Relaxed point defects in FePdSb6 (Pn-3)

Each is one defect in a periodic cell, named by the atoms that it adds and removes. Nearby atoms may have rearranged, and its site needn't be the most stable one. Unless it was free, the lattice is the bulk crystal's, which may come from another functional.

One Fe vacancy (Fe7Pd8Sb48), relaxed in r2SCAN:
63
Lattice="-9.2399 -9.2399 0 0 9.2399 9.2399 -9.2399 0 -9.2399" pbc="T T T"
Sb -15.341 -4.702 -7.8
Sb -12.446 -4.534 -7.754
Fe -11.55 -2.31 -6.93
Sb -13.942 -7.8 -6.101
Sb -13.779 -1.496 -6.057
Sb -10.654 -0.086 -6.106
Sb -7.759 0.082 -6.06
Sb -17.039 -6.101 -4.702
Sb -10.74 -3.185 -4.705
Sb -10.736 -6.057 -4.539
Sb -16.994 -3.206 -4.534
Sb -7.759 -3.156 -4.544
Sb -13.774 -7.754 -3.206
Sb -13.945 -1.5 -3.185
Sb -4.706 -1.499 -3.176
Sb -13.784 1.481 -3.156
Sb -7.811 -0.09 -3.096
Sb -10.684 0.087 -3.121
Fe -11.55 -6.93 -2.31
Fe -16.17 -2.31 -2.31
Pd -11.55 -2.31 -2.31
Fe -6.93 -2.31 -2.31
Fe -11.55 2.31 -2.31
Pd -6.929 2.307 -2.303
Sb -12.425 -4.705 -1.5
Sb -15.297 -4.539 -1.496
Sb -9.316 3.139 -1.464
Sb -12.416 4.533 -1.499
Sb -9.326 -6.106 -1.414
Sb -9.153 -3.121 -1.444
Sb -9.155 6.12 -1.435
Sb -6.101 -1.464 -0.076
Sb -15.346 -1.414 -0.086
Sb -12.336 1.429 -0.09
Sb -3.124 1.437 -0.081
Sb -12.361 -1.444 0.087
Sb -3.119 -1.435 0.085
Sb -6.11 1.429 0.1
Sb -15.3 1.481 0.082
Sb -9.33 -3.096 1.429
Sb -9.139 3.13 1.429
Sb -9.321 6.116 1.437
Sb -9.158 -6.06 1.481
Sb -12.396 -4.544 1.481
Sb -6.049 4.519 1.49
Fe -11.55 -2.31 2.31
Pd -6.933 -2.303 2.311
Pd -11.543 2.311 2.307
Fe -6.93 2.31 2.31
Pd -2.317 2.309 2.313
Pd -6.927 6.923 2.309
Sb -10.704 -0.076 3.139
Sb -7.811 0.1 3.13
Sb -4.72 1.49 3.191
Sb -4.53 7.716 3.191
Sb -10.739 -3.176 4.533
Sb -7.75 3.191 4.519
Sb -1.524 3.191 4.71
Sb -7.803 -0.081 6.116
Sb -10.674 0.085 6.12
Pd -6.931 2.313 6.923
Pd -2.31 6.93 6.93
Sb -6.049 4.71 7.716
